Relaxed point defects in HfZrO4 (P-1)

Each is one defect in a periodic cell, named by the atoms that it adds and removes. Nearby atoms may have rearranged, and its site needn't be the most stable one. Unless it was free, the lattice is the bulk crystal's, which may come from another functional.

O in place of one Hf atom (Hf11O49Zr12, charge -1, atomic moments summing to 0.9 μB), loosely relaxed in r2SCAN:
72
Lattice="-6.0074 5.1989 -5.2187 -6.0429 -5.2098 -5.2148 -3.3508 0.0227 10.4947" pbc="T T T"
O -8.574 -0.813 -7.121
Zr -10.335 0.221 -6.658
Hf -7.356 -2.377 -6.256
Hf -7.32 2.845 -6.278
O -9.066 1.763 -6.058
O -6.476 -3.993 -5.255
O -10.979 -1.257 -5.313
O -6.236 1.357 -5.089
O -11.353 1.295 -5.033
O -8.172 -1.708 -4.433
O -8.059 3.506 -4.418
Hf -9.848 -2.823 -4.141
Hf -9.758 2.41 -4.123
Zr -6.857 -0.263 -3.701
Zr -12.084 -0.226 -3.665
O -8.602 0.896 -3.415
O -10.484 -1.362 -2.72
O -5.285 3.905 -2.719
O -5.426 -1.212 -2.558
O -10.929 1.346 -2.495
O -5.811 1.427 -2.499
O -5.902 -3.954 -2.331
O -12.772 -0.869 -1.767
O -7.731 -0.949 -1.8
O -2.497 -0.835 -1.798
O -7.681 4.299 -1.786
Zr -9.344 0.21 -1.533
Zr -4.277 0.202 -1.515
Hf -6.427 -2.375 -1.096
Hf -6.489 2.832 -1.093
O -3.121 1.825 -0.856
O -8.194 -3.469 -0.795
O -8.196 1.751 -0.784
O -10.004 -1.296 -0.09
O -4.865 -1.26 -0.042
O -10.482 1.234 0.123
O -5.404 1.275 0.132
O -12.343 -1.659 0.847
O -7.192 -1.743 0.845
O -7.233 3.454 0.828
Hf -8.902 -2.826 1.073
Hf -8.948 2.396 1.125
Zr -0.829 -0.095 1.502
Zr -11.008 -0.272 1.551
Zr -6.025 -0.208 1.565
O -12.9 1.05 1.729
O -7.827 -4.384 1.763
O -7.779 0.868 1.821
O -2.651 0.889 1.805
O -9.534 -1.352 2.507
O -4.441 -1.366 2.532
O -9.553 3.86 2.564
O -10.106 -3.81 2.693
O -4.949 1.362 2.749
O -10.084 1.367 2.767
O -6.713 -0.832 3.555
Zr -3.361 0.224 3.725
Zr -8.501 -4.904 3.793
Zr -8.469 0.259 3.79
Hf -5.597 -2.47 4.091
Hf -5.568 2.845 4.148
O -7.259 -3.47 4.254
O -7.283 1.799 4.458
O -9.279 -1.116 5.088
O -4.154 -1.265 5.208
O -9.061 3.967 5.186
O -4.477 1.307 5.346
O -6.182 -2.122 6.271
Hf -8.035 2.453 6.37
O -7.207 -2.827 6.826
Zr -5.078 -0.099 6.854
O -6.894 0.817 6.98

O in place of one Hf atom (Hf11O49Zr12, charge -3, atomic moments summing to 0.9 μB), loosely relaxed in r2SCAN:
72
Lattice="-6.0074 5.1989 -5.2187 -6.0429 -5.2098 -5.2148 -3.3508 0.0227 10.4947" pbc="T T T"
O -8.554 -0.928 -6.998
Zr -10.261 0.262 -6.789
Hf -7.353 -2.422 -6.25
Hf -7.329 2.829 -6.263
O -9.047 1.754 -6.007
O -10.975 -1.267 -5.318
O -6.487 -4.048 -5.243
O -6.261 1.317 -5.075
O -11.36 1.302 -5.035
O -8.154 -1.777 -4.363
O -8.067 3.477 -4.387
Hf -9.861 -2.834 -4.124
Hf -9.777 2.385 -4.096
Zr -6.876 -0.302 -3.684
Zr -12.077 -0.223 -3.686
O -8.634 0.859 -3.397
O -10.502 -1.367 -2.717
O -5.332 3.836 -2.708
O -5.421 -1.252 -2.558
O -10.957 1.343 -2.459
O -5.856 1.377 -2.478
O -5.989 -3.978 -2.324
O -7.737 -0.955 -1.78
O -12.793 -0.907 -1.767
O -2.502 -0.839 -1.754
O -7.695 4.28 -1.768
Zr -9.373 0.194 -1.497
Zr -4.291 0.204 -1.495
Zr -14.513 0.274 -1.412
Hf -6.448 -2.407 -1.095
Hf -6.478 2.833 -1.079
O -8.232 -3.474 -0.79
O -8.189 1.727 -0.778
O -3.116 1.774 -0.779
O -10.061 -1.323 -0.109
O -4.877 -1.284 -0.032
O -10.462 1.212 0.142
O -5.42 1.265 0.135
O -12.361 -1.777 0.839
O -7.238 -1.743 0.806
O -7.237 3.454 0.834
Hf -8.959 -2.815 1.092
Hf -8.954 2.376 1.123
Zr -6.043 -0.245 1.545
Zr -0.833 -0.114 1.519
Zr -11.22 -0.243 1.585
O -7.819 -4.368 1.773
O -12.912 0.744 1.849
O -7.773 0.88 1.814
O -2.676 0.851 1.816
O -9.573 -1.363 2.507
O -4.458 -1.377 2.545
O -9.548 3.855 2.575
O -10.098 -3.828 2.719
O -4.968 1.341 2.757
O -10.074 1.364 2.793
O -6.786 -0.906 3.391
Zr -3.368 0.201 3.736
Zr -8.523 0.209 3.753
Hf -5.661 -2.457 4.162
Hf -5.595 2.808 4.16
O -7.28 -3.492 4.287
O -7.285 1.689 4.485
O -9.318 -1.138 5.085
O -4.081 -1.286 5.192
O -9.068 3.93 5.187
O -4.498 1.262 5.366
O -6.684 -1.294 5.863
Hf -8.06 2.403 6.388
O -5.976 -2.324 6.451
Zr -5.103 -0.161 6.872
O -6.846 0.962 7.153

O in place of one Hf atom (Hf11O49Zr12, charge -5, atomic moments summing to 0.9 μB), loosely relaxed in r2SCAN:
72
Lattice="-6.0074 5.1989 -5.2187 -6.0429 -5.2098 -5.2148 -3.3508 0.0227 10.4947" pbc="T T T"
O -8.551 -0.997 -7.004
Zr -10.234 0.226 -6.826
Hf -7.339 -2.48 -6.272
Hf -7.332 2.813 -6.314
O -9.056 1.725 -6.014
O -10.946 -1.304 -5.329
O -6.46 -4.083 -5.238
O -6.335 1.331 -5.113
O -11.348 1.279 -5.031
O -8.086 3.484 -4.419
O -8.129 -1.792 -4.338
Hf -9.818 -2.868 -4.095
Hf -9.761 2.349 -4.086
Zr -6.785 -0.334 -3.692
Zr -12.057 -0.233 -3.694
O -8.565 0.848 -3.398
O -10.467 -1.391 -2.713
O -5.319 3.757 -2.741
O -5.416 -1.329 -2.488
O -10.893 1.301 -2.469
O -5.821 1.308 -2.476
O -5.994 -4.031 -2.307
O -7.711 -0.98 -1.761
O -2.561 -0.889 -1.807
O -12.728 -0.824 -1.782
O -7.645 4.242 -1.773
Zr -14.527 0.247 -1.463
Zr -9.335 0.184 -1.497
Zr -4.301 0.17 -1.466
Hf -6.447 -2.454 -1.062
Hf -6.447 2.796 -1.078
O -8.245 -3.486 -0.787
O -8.146 1.69 -0.767
O -3.067 1.686 -0.671
O -10.022 -1.333 -0.106
O -4.883 -1.313 0
O -10.445 1.203 0.138
O -5.402 1.22 0.147
O -12.349 -1.764 0.763
O -7.224 -1.809 0.87
O -7.172 3.379 0.869
Hf -8.99 -2.861 1.111
Hf -8.961 2.378 1.139
Zr -0.805 -0.172 1.507
Zr -6.049 -0.274 1.576
Zr -11.204 -0.246 1.586
O -7.818 -4.432 1.698
O -7.786 0.803 1.807
O -2.634 0.824 1.837
O -12.891 0.692 1.857
O -9.557 -1.382 2.513
O -4.447 -1.403 2.545
O -9.586 3.835 2.553
O -10.037 -3.847 2.717
O -4.944 1.326 2.738
O -10.067 1.334 2.787
O -6.698 -0.832 3.531
Zr -3.349 0.167 3.742
Zr -8.46 0.207 3.838
Hf -5.572 2.832 4.115
O -7.311 -3.469 4.166
O -7.379 1.929 4.249
Hf -5.657 -2.468 4.257
O -3.853 -1.286 5.128
O -9.345 -1.19 5.059
O -9.078 3.909 5.162
O -4.558 1.251 5.334
O -6.013 -1.956 6.125
O -7.48 0.217 6.102
Hf -8.006 2.323 6.291
Zr -5.329 -0.258 6.731
O -6.588 1.356 7.503

O in place of one Zr atom (Hf12O49Zr11, charge -2), loosely relaxed in r2SCAN:
72
Lattice="-6.0074 5.1989 -5.2187 -6.0429 -5.2098 -5.2148 -3.3508 0.0227 10.4947" pbc="T T T"
O -8.233 -0.506 -6.808
Hf -7.325 -2.437 -6.256
O -9.309 0.185 -6.15
O -9.005 1.648 -6.05
O -6.293 -3.939 -5.188
O -11.021 -1.424 -5.175
O -6.252 1.27 -5.101
O -11.473 1.376 -4.953
O -8.132 3.444 -4.482
O -8.09 -1.792 -4.386
Hf -9.867 -2.791 -4.128
Hf -9.85 2.347 -4.101
Zr -6.899 -0.255 -3.665
Zr -12.007 -0.221 -3.725
O -8.619 0.868 -3.396
O -5.468 3.699 -2.785
O -10.428 -1.356 -2.659
O -5.266 -1.365 -2.693
O -6.053 -3.756 -2.647
O -5.81 1.271 -2.458
O -10.914 1.334 -2.422
O -7.608 -0.916 -1.771
O -2.492 -0.901 -1.8
O -7.676 4.312 -1.787
O -12.748 -0.853 -1.748
Zr -14.482 0.246 -1.508
Zr -9.324 0.204 -1.473
Zr -4.24 0.189 -1.493
Hf -6.412 -2.503 -1.087
Hf -6.41 2.857 -1.078
O -3.071 1.829 -0.883
O -8.222 -3.462 -0.783
O -8.141 1.726 -0.768
O -10.048 -1.258 -0.061
O -4.878 -1.318 -0.104
O -5.356 1.209 0.122
O -10.488 1.299 0.141
O -7.275 -1.704 0.837
O -7.288 3.537 0.812
O -12.329 -1.781 0.928
Hf -8.967 -2.801 1.119
Hf -8.912 2.41 1.097
Zr -6.047 -0.238 1.518
Zr -11.245 -0.116 1.533
Zr -0.854 -0.22 1.567
O -12.908 0.858 1.626
O -7.79 -4.319 1.806
O -2.696 0.808 1.756
O -7.766 0.883 1.826
O -4.484 -1.379 2.508
O -9.547 3.887 2.522
O -9.661 -1.353 2.581
O -10.032 1.428 2.746
O -4.966 1.382 2.75
O -10.1 -3.838 2.75
O -6.756 -0.838 3.473
Zr -8.502 0.234 3.748
Zr -3.355 0.239 3.695
Hf -5.598 -2.38 4.167
Hf -5.566 2.832 4.181
Hf -10.614 2.871 4.191
O -7.349 -3.382 4.377
O -7.303 1.772 4.44
O -4.025 -1.259 5.116
O -9.096 3.952 5.13
O -9.116 -1.264 5.192
O -4.491 1.291 5.356
O -6.32 -1.745 6.073
Hf -8.073 -2.848 6.391
Hf -8.039 2.387 6.385
Zr -5.146 -0.219 6.761
O -6.874 0.854 7.054

O in place of one Zr atom (Hf12O49Zr11, charge -4), loosely relaxed in r2SCAN:
72
Lattice="-6.0074 5.1989 -5.2187 -6.0429 -5.2098 -5.2148 -3.3508 0.0227 10.4947" pbc="T T T"
O -8.458 -1.056 -7.113
O -9.474 2.284 -6.468
Hf -7.362 -2.403 -6.311
Hf -7.431 2.779 -6.299
O -8.772 1.206 -5.723
O -6.261 -3.999 -5.168
O -11.011 -1.394 -5.177
O -6.232 1.237 -5.074
O -11.516 1.364 -4.96
O -8.11 -1.765 -4.379
O -8.148 3.452 -4.448
Hf -9.824 2.292 -4.212
Hf -9.866 -2.794 -4.127
Zr -12.024 -0.233 -3.718
Zr -6.915 -0.264 -3.642
O -8.599 0.889 -3.281
O -5.491 3.695 -2.799
O -6.079 -3.754 -2.653
O -5.278 -1.357 -2.693
O -10.439 -1.365 -2.643
O -10.941 1.295 -2.43
O -5.815 1.278 -2.432
O -12.782 -0.878 -1.769
O -2.415 -0.731 -1.783
O -7.671 4.315 -1.766
O -7.623 -0.934 -1.747
Zr -14.523 0.212 -1.498
Zr -4.238 0.213 -1.477
Zr -9.348 0.21 -1.433
Hf -6.398 -2.5 -1.085
Hf -6.412 2.862 -1.059
O -8.217 -3.47 -0.794
O -3.061 1.735 -0.783
O -8.133 1.713 -0.738
O -4.943 -1.232 -0.067
O -10.069 -1.288 -0.036
O -10.484 1.293 0.147
O -5.384 1.251 0.147
O -12.395 -1.799 0.811
O -7.254 -1.725 0.84
O -7.297 3.514 0.823
Hf -8.946 -2.804 1.119
Hf -8.941 2.371 1.119
Zr -6.036 -0.248 1.539
Zr -0.857 -0.226 1.546
O -12.936 0.822 1.565
Zr -11.315 -0.243 1.656
O -7.811 -4.357 1.8
O -2.697 0.81 1.781
O -7.765 0.88 1.84
O -4.469 -1.42 2.505
O -9.582 3.836 2.508
O -9.434 -1.372 2.561
O -10.099 -3.831 2.732
O -4.962 1.363 2.749
O -10.09 1.348 2.785
O -6.717 -0.837 3.498
Zr -3.357 0.22 3.704
Zr -8.504 0.201 3.753
Hf -5.587 -2.417 4.164
Hf -5.578 2.822 4.172
O -7.359 -3.394 4.352
O -7.304 1.74 4.415
O -4.027 -1.271 5.118
O -9.153 3.902 5.103
O -9.151 -1.28 5.194
O -4.494 1.279 5.35
O -6.329 -1.757 6.087
Hf -8.081 -2.874 6.393
Hf -8.074 2.384 6.357
Zr -5.158 -0.214 6.761
O -6.89 0.872 7.046

O in place of one Zr atom (Hf12O49Zr11, charge -6), loosely relaxed in r2SCAN:
72
Lattice="-6.0074 5.1989 -5.2187 -6.0429 -5.2098 -5.2148 -3.3508 0.0227 10.4947" pbc="T T T"
O -7.524 -0.293 -6.367
Hf -7.482 -2.342 -6.307
Hf -7.388 2.835 -6.226
O -9.081 1.929 -5.982
O -6.287 -3.902 -5.166
O -10.999 -1.405 -5.227
O -11.534 1.415 -4.971
O -6.162 1.413 -4.976
O -8.13 3.547 -4.352
O -8.119 -1.822 -4.335
Hf -9.819 2.355 -4.204
Hf -9.898 -2.819 -4.103
Hf -4.757 -2.847 -4.068
Zr -12.04 -0.199 -3.784
Zr -6.927 -0.206 -3.776
O -8.648 0.874 -3.417
O -5.538 3.747 -2.798
O -10.473 -1.315 -2.709
O -5.288 -1.345 -2.669
O -6.102 -3.714 -2.624
O -10.949 1.322 -2.418
O -5.808 1.295 -2.391
O -12.848 -0.901 -1.949
O -7.625 -0.877 -1.817
O -2.472 -0.823 -1.79
O -7.688 4.345 -1.743
Zr -9.369 0.203 -1.451
Zr -4.273 0.208 -1.467
Hf -6.44 -2.437 -1.092
Hf -6.432 2.869 -1.088
O -8.217 -3.463 -0.789
O -8.16 1.721 -0.771
O -3.044 1.599 -0.646
O -9.982 -1.354 -0.179
O -4.923 -1.248 -0.074
O -5.43 1.244 0.178
O -10.483 1.259 0.176
O -12.444 -1.397 0.531
O -7.286 -1.658 0.788
O -7.31 3.549 0.762
Hf -8.993 -2.767 1.098
Hf -8.957 2.389 1.11
Zr -0.866 -0.167 1.549
Zr -6.092 -0.234 1.583
O -7.781 -4.252 1.802
O -2.709 0.842 1.852
O -7.764 0.937 1.89
O -12.938 0.967 1.904
Zr -11.416 -0.183 2.02
O -4.503 -1.365 2.526
O -9.445 -1.345 2.495
O -9.55 3.933 2.484
O -10.04 1.527 2.748
O -10.084 -3.821 2.752
O -12.224 -1.892 2.814
O -4.973 1.39 2.755
O -6.792 -0.883 3.498
Zr -8.525 -4.936 3.71
Zr -3.375 0.244 3.725
Zr -8.648 0.228 3.816
Hf -5.606 2.92 4.118
Hf -5.599 -2.411 4.196
O -7.29 -3.489 4.476
O -7.263 1.758 4.497
O -4.039 -1.267 5.119
O -9.132 4.029 5.13
O -8.983 -1.275 5.28
O -4.52 1.294 5.369
O -6.304 -1.756 6.104
Hf -7.826 2.547 6.451
Zr -5.152 -0.21 6.779
O -6.878 0.859 7.069

O in place of one Zr atom (Hf12O49Zr11, charge -1, atomic moments summing to 0.9 μB), loosely relaxed in r2SCAN:
72
Lattice="-6.0074 5.1989 -5.2187 -6.0429 -5.2098 -5.2148 -3.3508 0.0227 10.4947" pbc="T T T"
O -8.352 -0.47 -6.782
Hf -7.305 -2.494 -6.232
O -9.359 0.239 -6.191
O -9.063 1.57 -6.112
O -6.285 -3.946 -5.181
O -11 -1.415 -5.186
O -6.267 1.276 -5.111
O -11.445 1.377 -4.958
O -8.138 3.382 -4.521
O -8.097 -1.788 -4.397
Hf -9.866 -2.796 -4.125
Hf -9.89 2.389 -4.04
Zr -6.896 -0.255 -3.66
Zr -11.996 -0.224 -3.725
O -8.646 0.851 -3.441
O -5.45 3.706 -2.774
O -10.426 -1.36 -2.663
O -5.264 -1.374 -2.688
O -6.037 -3.779 -2.634
O -5.801 1.263 -2.462
O -10.918 1.346 -2.414
O -2.5 -0.957 -1.813
O -12.739 -0.857 -1.752
O -7.605 -0.914 -1.781
O -7.682 4.298 -1.802
Zr -9.32 0.201 -1.489
Zr -4.236 0.178 -1.494
Zr -14.45 0.253 -1.52
Hf -6.416 -2.504 -1.085
Hf -6.399 2.853 -1.08
O -3.065 1.818 -0.887
O -8.217 -3.466 -0.777
O -8.14 1.724 -0.78
O -10.044 -1.255 -0.069
O -4.876 -1.322 -0.091
O -5.354 1.211 0.117
O -10.484 1.3 0.131
O -7.285 -1.693 0.833
O -7.274 3.541 0.803
O -12.336 -1.755 0.931
Hf -8.97 -2.795 1.122
Hf -8.901 2.414 1.084
Zr -6.06 -0.225 1.515
Zr -11.217 -0.103 1.499
Zr -0.859 -0.225 1.584
O -12.872 0.894 1.697
O -7.771 -4.299 1.809
O -2.695 0.794 1.752
O -7.774 0.885 1.827
O -4.493 -1.364 2.523
O -9.521 3.89 2.527
O -9.737 -1.343 2.607
O -10.044 1.429 2.748
O -10.084 -3.851 2.758
O -4.967 1.378 2.752
O -6.778 -0.847 3.461
Zr -8.499 0.236 3.749
Zr -3.355 0.246 3.699
Hf -5.604 -2.364 4.176
Hf -5.561 2.827 4.179
Hf -10.538 2.903 4.174
O -7.335 -3.395 4.407
O -7.305 1.771 4.449
O -4.021 -1.256 5.123
O -9.081 3.963 5.137
O -9.132 -1.258 5.191
O -4.488 1.296 5.364
O -6.326 -1.727 6.062
Hf -8.063 -2.844 6.404
Hf -8.024 2.381 6.395
Zr -5.14 -0.221 6.763
O -6.86 0.855 7.065

O in place of one Zr atom (Hf12O49Zr11, charge -3, atomic moments summing to 0.9 μB), loosely relaxed in r2SCAN:
72
Lattice="-6.0074 5.1989 -5.2187 -6.0429 -5.2098 -5.2148 -3.3508 0.0227 10.4947" pbc="T T T"
O -9.281 2.142 -7.137
O -8.367 -0.878 -7.003
Hf -7.379 -2.39 -6.302
Hf -7.3 2.82 -6.306
O -8.99 1.504 -5.948
O -6.283 -3.99 -5.156
O -11.015 -1.408 -5.176
O -6.274 1.244 -5.082
O -11.476 1.372 -4.938
O -8.139 3.39 -4.451
O -8.1 -1.808 -4.354
Hf -4.756 -2.896 -4.078
Hf -9.867 -2.799 -4.124
Hf -9.893 2.348 -4.031
Zr -12.023 -0.241 -3.709
Zr -6.926 -0.269 -3.65
O -8.666 0.841 -3.398
O -5.484 3.692 -2.784
O -5.316 -1.358 -2.683
O -6.062 -3.779 -2.621
O -10.447 -1.361 -2.644
O -10.944 1.325 -2.39
O -5.828 1.272 -2.44
O -7.68 4.307 -1.767
O -12.769 -0.862 -1.731
O -7.633 -0.913 -1.739
O -2.417 -0.757 -1.715
Zr -14.503 0.243 -1.478
Zr -4.246 0.192 -1.474
Zr -9.359 0.189 -1.428
Hf -6.41 -2.501 -1.08
Hf -6.417 2.855 -1.067
O -8.213 -3.468 -0.784
O -8.161 1.721 -0.768
O -3.097 1.783 -0.827
O -4.85 -1.33 -0.086
O -10.068 -1.284 -0.034
O -5.383 1.204 0.138
O -10.491 1.284 0.181
O -7.231 -1.725 0.841
O -7.288 3.511 0.83
O -12.348 -1.862 0.899
Hf -8.946 -2.805 1.133
Hf -8.934 2.368 1.121
Zr -6.045 -0.239 1.546
O -13.012 0.715 1.463
Zr -0.865 -0.235 1.556
Zr -11.31 -0.237 1.661
O -7.803 -4.348 1.816
O -2.708 0.784 1.771
O -7.745 0.875 1.836
O -4.479 -1.395 2.541
O -9.569 3.845 2.53
O -9.439 -1.381 2.559
O -10.112 -3.837 2.746
O -10.032 1.357 2.794
O -4.962 1.371 2.761
O -6.709 -0.82 3.52
Zr -3.358 0.231 3.716
Zr -8.503 0.188 3.761
Hf -5.607 -2.403 4.223
Hf -5.588 2.814 4.193
O -7.379 -3.356 4.361
O -7.323 1.753 4.435
O -4.031 -1.265 5.144
O -9.117 3.911 5.127
O -9.145 -1.282 5.215
O -4.49 1.271 5.364
O -6.328 -1.783 6.138
Hf -8.069 2.363 6.384
Zr -5.148 -0.212 6.783
O -6.905 0.82 7.054

O in place of one Zr atom (Hf12O49Zr11, charge -5, atomic moments summing to 0.9 μB), loosely relaxed in r2SCAN:
72
Lattice="-6.0074 5.1989 -5.2187 -6.0429 -5.2098 -5.2148 -3.3508 0.0227 10.4947" pbc="T T T"
O -7.662 -0.35 -6.446
Hf -7.402 -2.356 -6.301
Hf -7.413 2.842 -6.235
O -9.102 1.944 -5.996
O -6.282 -3.915 -5.169
O -10.992 -1.388 -5.205
O -11.537 1.412 -4.952
O -6.214 1.357 -5.013
O -8.091 -1.838 -4.318
O -8.108 3.52 -4.342
Hf -9.814 2.355 -4.199
Hf -9.882 -2.801 -4.11
Hf -4.748 -2.843 -4.069
Zr -12.025 -0.193 -3.75
Zr -6.947 -0.229 -3.734
O -8.66 0.858 -3.407
O -5.526 3.746 -2.786
O -10.456 -1.331 -2.676
O -5.289 -1.331 -2.675
O -6.088 -3.712 -2.626
O -10.948 1.319 -2.397
O -5.817 1.311 -2.418
O -12.817 -0.891 -1.86
O -7.624 -0.871 -1.784
O -2.472 -0.787 -1.774
O -7.677 4.36 -1.73
Zr -4.27 0.225 -1.472
Zr -14.525 0.253 -1.502
Zr -9.37 0.21 -1.429
Hf -6.43 -2.445 -1.083
Hf -6.425 2.884 -1.071
O -8.228 -3.448 -0.799
O -8.164 1.742 -0.769
O -3.053 1.701 -0.715
O -10.023 -1.325 -0.117
O -4.917 -1.242 -0.08
O -10.487 1.27 0.199
O -5.413 1.251 0.159
O -12.463 -1.506 0.62
O -7.274 -1.672 0.8
O -7.293 3.547 0.797
Hf -8.976 -2.771 1.103
Hf -8.942 2.408 1.118
Zr -6.078 -0.233 1.568
Zr -0.861 -0.168 1.56
O -7.783 -4.277 1.811
O -2.715 0.824 1.815
Zr -11.349 -0.113 1.944
O -7.764 0.923 1.87
O -12.921 0.959 1.86
O -9.416 -1.359 2.519
O -4.5 -1.369 2.524
O -9.562 3.937 2.492
O -10.085 -3.815 2.747
O -12.184 -1.854 2.69
O -4.974 1.39 2.749
O -10.023 1.52 2.762
O -6.778 -0.863 3.502
Zr -3.368 0.239 3.714
Zr -8.618 0.222 3.798
Hf -5.582 2.872 4.129
Hf -5.6 -2.397 4.194
O -7.302 -3.464 4.467
O -7.288 1.748 4.472
O -4.037 -1.259 5.123
O -9.125 4.003 5.137
O -9.033 -1.283 5.257
O -4.523 1.3 5.363
O -6.316 -1.737 6.107
Hf -7.974 2.475 6.409
Zr -5.157 -0.196 6.778
O -6.889 0.88 7.062

Hf in place of one O atom (Hf13O47Zr12, charge +2), loosely relaxed in r2SCAN:
72
Lattice="-6.0074 5.1989 -5.2187 -6.0429 -5.2098 -5.2148 -3.3508 0.0227 10.4947" pbc="T T T"
O -8.535 -0.933 -7.025
Zr -10.236 0.176 -6.706
Hf -7.372 -2.425 -6.312
Hf -7.33 2.715 -6.337
O -9.057 1.682 -6.006
O -10.977 -1.286 -5.286
O -6.277 1.221 -5.168
O -6.325 -3.973 -5.09
O -11.405 1.279 -5.071
O -8.176 -1.705 -4.47
O -8.028 3.322 -4.397
Hf -9.899 -2.675 -4.071
Hf -9.844 2.242 -4.101
Zr -6.991 -0.245 -3.759
Zr -12.139 -0.205 -3.657
Zr -6.768 4.987 -3.549
O -8.719 0.784 -3.404
O -5.453 -1.422 -2.751
O -10.532 -1.277 -2.663
O -5.25 3.797 -2.666
O -6.022 1.431 -2.575
O -5.813 -3.88 -2.442
O -10.962 1.481 -2.434
O -7.673 -0.888 -1.776
Zr -4.524 0.212 -1.786
O -7.649 4.326 -1.762
O -12.823 -0.853 -1.747
O -2.563 -0.85 -1.641
Zr -14.571 0.195 -1.458
Zr -9.391 0.21 -1.453
Hf -6.525 -2.409 -1.079
Hf -6.509 2.834 -1.058
O -3.027 1.645 -0.769
O -8.188 1.723 -0.754
O -8.211 -3.497 -0.741
O -10.044 -1.294 -0.066
O -5.235 1.178 0.135
O -10.53 1.259 0.17
Hf -3.113 -0.182 0.285
O -12.383 -1.754 0.844
O -7.19 -1.775 0.823
O -7.241 3.459 0.851
Hf -8.971 -2.818 1.124
Hf -8.971 2.382 1.119
Zr -6.112 -0.205 1.5
Zr -11.179 -0.252 1.567
O -7.802 0.865 1.816
O -7.82 -4.312 1.865
O -12.916 0.839 1.855
O -2.541 1.086 1.889
O -4.213 -1.089 2.086
O -9.562 -1.375 2.543
O -9.641 3.845 2.525
O -4.947 1.418 2.75
O -10.141 -3.867 2.763
O -10.07 1.323 2.755
O -6.648 -0.884 3.452
Zr -8.474 0.192 3.746
Zr -3.401 0.266 3.734
Hf -5.609 2.84 4.168
Hf -5.683 -2.452 4.282
O -7.324 1.761 4.401
O -7.366 -3.485 4.504
O -4.071 -1.286 5.071
O -9.135 3.908 5.149
O -9.148 -1.306 5.15
O -4.506 1.276 5.37
O -6.362 -1.774 6.167
Hf -8.085 2.43 6.288
Hf -8.094 -2.851 6.38
Zr -5.171 -0.184 6.762
O -6.942 0.856 6.946

Hf in place of one O atom (Hf13O47Zr12, charge +4), loosely relaxed in r2SCAN:
72
Lattice="-6.0074 5.1989 -5.2187 -6.0429 -5.2098 -5.2148 -3.3508 0.0227 10.4947" pbc="T T T"
O -11.115 -1.08 -8.264
O -8.473 -0.849 -6.982
Zr -10.254 0.181 -6.695
Hf -7.405 -2.39 -6.265
Hf -7.416 2.782 -6.295
O -9.099 1.739 -6.067
O -10.952 -1.298 -5.332
O -6.166 -4.021 -5.122
O -11.406 1.259 -5.078
O -6.274 1.271 -5.078
O -8.106 -1.76 -4.361
O -8.097 3.426 -4.411
Hf -9.856 -2.816 -4.087
Hf -4.833 -2.537 -4.092
Hf -4.745 2.278 -4.095
Hf -9.867 2.405 -4.111
Zr -12.025 -0.186 -3.659
Zr -7.03 -0.162 -3.654
O -8.725 0.887 -3.382
O -10.532 -1.351 -2.668
O -5.399 -1.201 -2.66
O -5.635 -3.748 -2.549
O -11.012 1.354 -2.439
O -5.833 1.518 -2.441
O -2.477 -0.812 -1.756
O -7.496 4.337 -1.778
O -7.687 -0.855 -1.744
O -12.808 -0.784 -1.537
Zr -9.41 0.207 -1.46
Zr -4.238 0.238 -1.447
Hf -6.467 -2.361 -1.056
Hf -6.532 2.766 -0.925
O -8.157 -3.487 -0.792
O -3.056 1.768 -0.768
O -8.231 1.744 -0.722
O -4.89 -1.281 -0.079
O -9.997 -1.307 -0.036
O -10.538 1.224 0.205
O -5.38 1.268 0.176
Hf -13.425 -0.098 0.431
O -7.203 -1.743 0.828
O -12.303 -1.719 0.871
O -7.228 3.47 0.959
Hf -8.923 -2.79 1.052
Hf -8.938 2.366 1.144
Zr -0.996 -0.234 1.513
Zr -6.023 -0.236 1.572
Zr -10.869 -0.241 1.712
O -7.774 -4.294 1.838
O -2.633 0.882 1.826
O -7.777 0.842 1.867
O -4.422 -1.363 2.539
O -9.66 3.832 2.478
O -9.461 -1.421 2.638
O -10.219 -3.788 2.679
O -4.916 1.344 2.762
O -10.036 1.352 2.816
Zr -8.795 -5.019 3.402
O -6.732 -0.912 3.528
Zr -3.334 0.201 3.743
Zr -8.405 0.239 3.805
Hf -5.55 -2.404 4.201
Hf -5.524 2.773 4.164
O -7.249 1.742 4.514
O -7.236 -3.573 4.697
O -4.031 -1.303 5.14
O -9.079 3.907 5.099
O -9.175 -1.239 5.213
O -4.467 1.269 5.324
O -6.353 -1.778 6.15
Zr -5.241 -0.191 6.713
O -6.939 0.845 7.074
